Relaxed structures from a DFT study of a vacancy of Mo in free-standing monolayer MoSi2N4

They can include metastable forms and reference structures, such as a clean host or a free molecule. Learned potentials proposed many of the starting structures, and made any amorphous part.

A slab (Mo35N144Si72, charge -1, net moment 1 μB), relaxed in rev-vdW-DF2:
251
Lattice="17.4158 0 0 -8.7079 15.0825 0 0 0 23" pbc="T T F"
N 1.445 0.835 8.023
N 4.35 0.838 8.012
N 7.256 0.839 8.008
N 10.161 0.839 8.009
N 13.067 0.836 8.016
N 15.97 0.831 8.016
N 2.901 3.349 8.012
N 14.517 3.346 8.017
N 0 3.364 7.975
N 5.805 3.351 8.007
N 8.709 3.352 8.007
N 11.613 3.351 8.008
N -1.452 5.869 8.003
N 1.452 5.869 8.004
N 4.354 5.865 8.008
N 7.257 5.866 8.007
N 10.16 5.866 8.007
N 13.062 5.863 8.009
N -2.903 8.379 8.006
N -0.001 8.381 8.002
N 2.902 8.378 8.005
N 5.807 8.38 8.009
N 8.708 8.382 8.008
N 11.609 8.38 8.009
N -4.351 10.89 8.003
N -1.45 10.892 8.001
N 1.448 10.891 8.001
N 4.349 10.889 8.005
N 7.257 10.898 8.016
N 10.156 10.899 8.017
N -5.795 13.401 7.976
N -2.899 13.406 8.004
N -0.001 13.407 8.005
N 2.897 13.405 8.005
N 5.788 13.396 7.967
N 8.705 13.415 8.017
Si -0.002 1.683 8.543
Si 2.89 1.669 8.523
Si 5.8 1.674 8.514
Si 8.708 1.676 8.514
Si 11.617 1.674 8.515
Si 14.529 1.665 8.528
Si -1.443 4.189 8.51
Si 1.445 4.188 8.511
Si 4.35 4.186 8.514
Si 7.256 4.189 8.513
Si 10.162 4.189 8.513
Si 13.068 4.185 8.515
Si -2.902 6.703 8.513
Si 0 6.704 8.508
Si 2.902 6.702 8.513
Si 5.805 6.704 8.514
Si 8.709 6.706 8.513
Si 11.611 6.704 8.514
Si -4.354 9.218 8.513
Si -1.452 9.217 8.51
Si 1.451 9.216 8.51
Si 4.353 9.216 8.513
Si 7.258 9.224 8.515
Si 10.158 9.225 8.515
Si -5.802 11.738 8.51
Si -2.902 11.731 8.508
Si -0.001 11.73 8.51
Si 2.9 11.729 8.509
Si 5.8 11.736 8.509
Si 8.706 11.749 8.528
Si -7.252 14.24 8.543
Si -4.358 14.24 8.511
Si -1.453 14.244 8.513
Si 1.45 14.244 8.513
Si 4.356 14.237 8.509
Si 7.244 14.237 8.535
N -0.012 1.797 10.25
N 7.121 14.167 10.238
N 14.549 1.647 10.269
N 2.883 1.666 10.262
N 5.803 1.676 10.255
N 8.709 1.678 10.255
N 11.62 1.676 10.256
N -1.448 4.212 10.255
N 1.454 4.206 10.256
N 4.353 4.187 10.255
N 7.258 4.19 10.254
N 10.162 4.189 10.254
N 13.068 4.183 10.256
N -2.903 6.706 10.255
N 0.001 6.714 10.25
N 2.904 6.706 10.254
N 5.808 6.704 10.255
N 8.709 6.706 10.254
N 11.611 6.703 10.255
N -4.352 9.215 10.255
N -1.45 9.218 10.252
N 1.45 9.217 10.252
N 4.352 9.214 10.255
N 7.261 9.224 10.256
N 10.157 9.225 10.256
N -5.785 11.722 10.255
N -2.893 11.726 10.25
N -0.001 11.729 10.252
N 2.891 11.724 10.25
N 5.785 11.719 10.257
N 8.699 11.774 10.268
N -7.161 14.177 10.251
N -4.338 14.238 10.255
N -1.449 14.245 10.254
N 1.447 14.244 10.255
N 4.333 14.232 10.257
Mo 5.809 0.001 11.5
Mo 8.708 0 11.5
Mo 11.606 0 11.5
Mo -1.384 2.527 11.5
Mo 1.42 2.513 11.5
Mo 4.342 2.507 11.5
Mo 7.256 2.515 11.5
Mo 10.165 2.514 11.5
Mo 13.086 2.502 11.5
Mo -2.904 5.03 11.5
Mo 0.003 5.047 11.5
Mo 2.905 5.03 11.5
Mo 5.805 5.026 11.5
Mo 8.71 5.028 11.5
Mo 11.615 5.024 11.5
Mo -4.353 7.542 11.5
Mo -1.45 7.545 11.5
Mo 1.451 7.545 11.5
Mo 4.354 7.541 11.5
Mo 7.259 7.546 11.5
Mo 10.159 7.546 11.5
Mo -5.804 10.053 11.5
Mo -2.899 10.054 11.5
Mo 0 10.055 11.5
Mo 2.898 10.052 11.5
Mo 5.803 10.051 11.5
Mo 8.71 10.081 11.5
Mo -7.213 12.62 11.5
Mo -4.336 12.561 11.5
Mo -1.449 12.567 11.5
Mo 1.447 12.566 11.5
Mo 4.333 12.556 11.5
Mo 7.221 12.606 11.5
Mo 5.82 15.029 11.5
Mo -5.822 15.054 11.5
N 14.549 1.647 12.731
N 2.883 1.666 12.737
N 5.803 1.676 12.745
N 8.709 1.678 12.745
N 11.62 1.676 12.743
N -1.449 4.212 12.745
N 1.454 4.207 12.744
N 4.353 4.187 12.745
N 7.258 4.19 12.746
N 10.162 4.189 12.746
N 13.068 4.183 12.744
N -2.903 6.706 12.745
N 0.001 6.714 12.75
N 2.904 6.706 12.746
N 5.808 6.704 12.745
N 8.709 6.706 12.746
N 11.611 6.703 12.745
N -4.352 9.215 12.745
N -1.45 9.218 12.748
N 1.45 9.217 12.748
N 4.352 9.214 12.745
N 7.262 9.224 12.743
N 10.157 9.225 12.744
N -5.785 11.722 12.744
N -2.893 11.726 12.749
N -0.001 11.729 12.748
N 2.891 11.724 12.75
N 5.785 11.719 12.742
N 8.7 11.774 12.732
N -7.161 14.176 12.748
N -4.338 14.238 12.744
N -1.449 14.245 12.746
N 1.447 14.244 12.745
N 4.333 14.232 12.743
N -0.012 1.797 12.75
N 7.121 14.167 12.762
Si -0.002 1.683 14.457
Si 2.89 1.669 14.477
Si 5.8 1.674 14.485
Si 8.708 1.676 14.486
Si 11.617 1.674 14.485
Si 14.529 1.665 14.472
Si -1.443 4.189 14.49
Si 1.445 4.188 14.489
Si 4.35 4.186 14.486
Si 7.256 4.189 14.487
Si 10.162 4.189 14.487
Si 13.068 4.185 14.485
Si -2.902 6.703 14.486
Si 0 6.704 14.492
Si 2.902 6.702 14.487
Si 5.805 6.704 14.486
Si 8.709 6.706 14.487
Si 11.611 6.704 14.486
Si -4.354 9.218 14.486
Si -1.452 9.217 14.49
Si 1.451 9.216 14.49
Si 4.353 9.217 14.487
Si 7.258 9.224 14.484
Si 10.158 9.225 14.485
Si -5.802 11.738 14.489
Si -2.902 11.731 14.492
Si -0.001 11.731 14.49
Si 2.9 11.729 14.491
Si 5.8 11.736 14.491
Si 8.706 11.749 14.472
Si -7.252 14.24 14.456
Si -4.359 14.24 14.489
Si -1.453 14.245 14.487
Si 1.45 14.244 14.487
Si 4.356 14.237 14.491
Si 7.244 14.237 14.465
N 1.444 0.834 14.977
N 4.35 0.838 14.987
N 7.256 0.839 14.992
N 10.161 0.839 14.991
N 13.067 0.836 14.984
N 15.97 0.831 14.984
N 2.901 3.349 14.988
N 14.517 3.346 14.982
N 0.001 3.364 15.025
N 5.805 3.352 14.992
N 8.709 3.352 14.993
N 11.613 3.351 14.992
N -1.452 5.869 14.996
N 1.452 5.869 14.996
N 4.355 5.865 14.992
N 7.257 5.866 14.993
N 10.16 5.866 14.993
N 13.062 5.864 14.991
N -2.903 8.379 14.994
N -0.001 8.381 14.998
N 2.902 8.379 14.995
N 5.807 8.38 14.991
N 8.708 8.382 14.992
N 11.609 8.381 14.991
N -4.352 10.891 14.997
N -1.45 10.892 14.998
N 1.448 10.891 14.998
N 4.35 10.889 14.994
N 7.257 10.898 14.984
N 10.156 10.9 14.983
N -5.795 13.401 15.023
N -2.9 13.406 14.996
N -0.001 13.407 14.994
N 2.897 13.405 14.995
N 5.788 13.396 15.033
N 8.705 13.415 14.983

A slab (Mo35N144Si72, charge -2, net moment 2 μB), relaxed in rev-vdW-DF2:
251
Lattice="17.4158 0 0 -8.7079 15.0825 0 0 0 23" pbc="T T F"
N 1.445 0.834 8.017
N 4.35 0.837 8.009
N 7.256 0.838 8.004
N 10.16 0.838 8.005
N 13.066 0.837 8.01
N 15.971 0.834 8.017
N 2.9 3.348 8.01
N 14.516 3.348 8.01
N 0 3.366 7.968
N 5.804 3.351 8.004
N 8.708 3.352 8.004
N 11.612 3.351 8.004
N -1.452 5.871 7.998
N 1.452 5.871 7.999
N 4.354 5.864 8.005
N 7.257 5.865 8.004
N 10.159 5.865 8.004
N 13.062 5.864 8.005
N -2.903 8.379 8.001
N 0 8.382 7.997
N 2.903 8.379 8.001
N 5.806 8.38 8.005
N 8.708 8.381 8.004
N 11.61 8.38 8.004
N -4.35 10.89 7.998
N -1.449 10.892 7.996
N 1.449 10.892 7.997
N 4.35 10.89 7.999
N 7.258 10.897 8.01
N 10.158 10.897 8.009
N -5.793 13.399 7.967
N -2.898 13.405 7.998
N 0 13.407 8.001
N 2.898 13.405 7.999
N 5.793 13.399 7.968
N 8.708 13.414 8.017
Si 2.886 1.666 8.532
Si 5.797 1.672 8.518
Si 8.708 1.674 8.516
Si 11.618 1.672 8.518
Si 14.53 1.666 8.532
Si -1.443 4.188 8.513
Si 1.443 4.188 8.513
Si 4.347 4.184 8.518
Si 7.254 4.188 8.515
Si 10.162 4.188 8.516
Si 13.069 4.184 8.518
Si -2.901 6.703 8.515
Si 0 6.704 8.51
Si 2.901 6.703 8.515
Si 5.804 6.704 8.516
Si 8.708 6.706 8.515
Si 11.612 6.704 8.516
Si -4.354 9.219 8.515
Si -1.451 9.217 8.511
Si 1.451 9.217 8.511
Si 4.354 9.219 8.515
Si 7.258 9.226 8.518
Si 10.158 9.226 8.518
Si -5.802 11.739 8.513
Si -2.902 11.73 8.51
Si 0 11.731 8.511
Si 2.902 11.73 8.51
Si 5.803 11.739 8.513
Si 8.708 11.75 8.532
Si -4.36 14.238 8.512
Si -1.453 14.243 8.515
Si 1.453 14.243 8.515
Si 4.36 14.238 8.514
Si 0 1.684 8.555
Si -7.25 14.241 8.555
Si 7.25 14.241 8.555
N 0 6.716 10.25
N -2.891 11.724 10.25
N 2.891 11.724 10.25
N 2.875 1.66 10.265
N 5.8 1.675 10.256
N 8.708 1.676 10.255
N 11.615 1.675 10.256
N 14.54 1.66 10.265
N 0 1.798 10.253
N -1.451 4.213 10.255
N 1.451 4.212 10.255
N 4.35 4.186 10.256
N 7.256 4.189 10.255
N 10.16 4.189 10.255
N 13.065 4.186 10.256
N -2.903 6.708 10.254
N 2.903 6.708 10.254
N 5.805 6.703 10.255
N 8.708 6.705 10.255
N 11.611 6.703 10.255
N -4.35 9.215 10.254
N -1.449 9.218 10.251
N 1.449 9.218 10.252
N 4.351 9.215 10.254
N 7.258 9.222 10.256
N 10.158 9.222 10.256
N -5.785 11.719 10.254
N 0 11.728 10.251
N 5.785 11.72 10.255
N 8.708 11.762 10.265
N -7.151 14.183 10.253
N -4.334 14.233 10.254
N -1.447 14.243 10.254
N 1.447 14.243 10.254
N 4.334 14.233 10.255
N 7.15 14.183 10.253
Mo 8.708 -0.001 11.5
Mo -1.404 2.521 11.5
Mo 1.404 2.521 11.5
Mo 4.337 2.504 11.5
Mo 7.253 2.512 11.5
Mo 10.162 2.513 11.5
Mo 13.079 2.504 11.5
Mo -2.903 5.031 11.5
Mo 0 5.049 11.5
Mo 2.903 5.031 11.5
Mo 5.802 5.025 11.5
Mo 8.708 5.027 11.5
Mo 11.613 5.025 11.5
Mo -4.353 7.542 11.5
Mo -1.45 7.546 11.5
Mo 1.45 7.546 11.501
Mo 4.353 7.542 11.5
Mo 7.257 7.545 11.5
Mo 10.159 7.545 11.5
Mo -5.802 10.053 11.5
Mo -2.898 10.053 11.5
Mo 0 10.055 11.5
Mo 2.898 10.053 11.501
Mo 5.802 10.053 11.5
Mo 8.708 10.074 11.5
Mo -7.227 12.606 11.5
Mo -4.336 12.558 11.5
Mo -1.447 12.566 11.5
Mo 1.447 12.566 11.5
Mo 4.336 12.558 11.5
Mo 7.227 12.606 11.5
Mo -5.822 15.038 11.5
Mo 5.823 15.038 11.5
Mo -2.899 15.081 11.5
Mo 2.899 15.081 11.5
N 2.876 1.66 12.735
N 5.8 1.675 12.745
N 8.708 1.676 12.746
N 11.615 1.675 12.745
N 14.54 1.66 12.735
N 0 1.798 12.747
N -1.451 4.213 12.746
N 1.451 4.213 12.746
N 4.35 4.186 12.745
N 7.256 4.189 12.746
N 10.16 4.189 12.746
N 13.065 4.186 12.745
N -2.903 6.708 12.747
N 2.903 6.708 12.747
N 5.805 6.703 12.746
N 8.708 6.705 12.746
N 11.611 6.703 12.746
N -4.35 9.215 12.747
N -1.449 9.218 12.749
N 1.449 9.218 12.749
N 4.351 9.215 12.747
N 7.258 9.222 12.745
N 10.158 9.222 12.745
N -5.785 11.719 12.746
N 0 11.729 12.749
N 5.786 11.72 12.746
N 8.708 11.762 12.735
N -7.151 14.183 12.746
N -4.334 14.233 12.746
N -1.447 14.243 12.747
N 1.447 14.243 12.747
N 4.334 14.233 12.746
N 7.15 14.183 12.747
N 0 6.716 12.751
N -2.891 11.724 12.751
N 2.891 11.724 12.751
Si 0 1.684 14.445
Si -7.25 14.241 14.445
Si 7.25 14.241 14.445
Si 2.886 1.666 14.468
Si 5.797 1.672 14.483
Si 8.708 1.675 14.485
Si 11.618 1.672 14.483
Si 14.53 1.667 14.469
Si -1.443 4.188 14.488
Si 1.443 4.188 14.487
Si 4.347 4.184 14.483
Si 7.254 4.188 14.485
Si 10.162 4.188 14.485
Si 13.069 4.185 14.483
Si -2.901 6.703 14.486
Si 0 6.704 14.491
Si 2.901 6.703 14.486
Si 5.804 6.704 14.485
Si 8.708 6.706 14.485
Si 11.612 6.704 14.485
Si -4.354 9.219 14.486
Si -1.451 9.217 14.489
Si 1.451 9.217 14.49
Si 4.354 9.219 14.486
Si 7.258 9.226 14.483
Si 10.158 9.226 14.483
Si -5.803 11.739 14.487
Si -2.902 11.731 14.49
Si 0 11.731 14.489
Si 2.902 11.731 14.491
Si 5.803 11.739 14.487
Si 8.708 11.75 14.468
Si -4.36 14.238 14.487
Si -1.453 14.243 14.486
Si 1.453 14.244 14.486
Si 4.36 14.238 14.487
N 1.445 0.834 14.983
N 4.35 0.837 14.991
N 7.255 0.838 14.996
N 10.16 0.838 14.996
N 13.066 0.837 14.991
N 15.971 0.834 14.984
N 2.9 3.349 14.991
N 14.516 3.349 14.991
N 0 3.366 15.033
N 5.804 3.351 14.996
N 8.708 3.352 14.997
N 11.612 3.351 14.997
N -1.452 5.871 15.002
N 1.452 5.871 15.002
N 4.354 5.864 14.996
N 7.257 5.865 14.997
N 10.159 5.865 14.997
N 13.062 5.864 14.996
N -2.903 8.379 15
N 0 8.382 15.004
N 2.903 8.379 15
N 5.806 8.38 14.996
N 8.708 8.381 14.996
N 11.61 8.38 14.996
N -4.35 10.89 15.002
N -1.449 10.892 15.004
N 1.449 10.892 15.004
N 4.35 10.89 15.002
N 7.258 10.897 14.991
N 10.158 10.897 14.991
N -5.793 13.399 15.032
N -2.898 13.405 15.002
N 0 13.407 15
N 2.898 13.405 15.002
N 5.793 13.399 15.033
N 8.708 13.414 14.983
